Relaxed structures: Fm-3m ZrN(100) on Fm-3m CaO(100)

1 cell of ZrN(100) on 1 of CaO(100), with [01-1] along [011]; the film is strained by +4.7% and +4.7% in the plane and −1.6% along its normal. The learned potential PET-MAD placed the film on the substrate, for up to three pairs of terminations. DFT then relaxed up to 6 Å on each side of the interface, with the rest of the substrate held and the rest of the film rigid, and the same atoms of each slab alone.

The interface (8 Ca, 6 N, 8 O and 6 Zr atoms), relaxed in r2SCAN+rVV10:
28
Lattice="3.3892 0 0 0 3.3892 0 0 0 44.8" pbc="T T F"
Ca 1.695 1.692 7.201
O 3.389 3.386 7.232
O 1.694 1.694 9.577
Ca 0.001 3.388 9.567
O 0 0 11.959
Ca 1.695 1.695 11.959
Ca 0 0 14.355
O 1.695 1.695 14.355
O 0 0 16.752
Ca 1.695 1.695 16.752
Ca 0 0 19.148
O 1.695 1.695 19.148
O 0.001 0.002 21.532
Ca 1.696 1.696 21.532
Ca 0.003 0.003 23.914
O 1.697 1.698 23.972
N 0.003 0.004 26.257
Zr 1.698 1.698 26.303
Zr 0.004 0.004 28.512
N 1.698 1.698 28.486
N 0.004 0.004 30.744
Zr 1.698 1.699 30.744
Zr 0.004 0.004 32.999
N 1.698 1.699 32.999
Zr 1.697 1.697 35.244
N 0.005 0.003 35.282
Zr 0.004 0.003 37.394
N 1.703 1.698 37.553

The strained slab of Fm-3m ZrN(100) alone (6 N and 6 Zr atoms), relaxed in r2SCAN+rVV10:
12
Lattice="3.3892 0 0 0 3.3892 0 0 0 25.6" pbc="T T F"
N 0.008 0.007 7.169
Zr 1.702 1.702 7.3
N 1.702 1.703 9.389
Zr 0.008 0.008 9.46
N 0.007 0.008 11.673
Zr 1.702 1.703 11.673
Zr 0.007 0.008 13.927
N 1.702 1.703 13.927
N 0.009 0.007 16.21
Zr 1.701 1.702 16.172
Zr 0.008 0.007 18.322
N 1.706 1.702 18.481
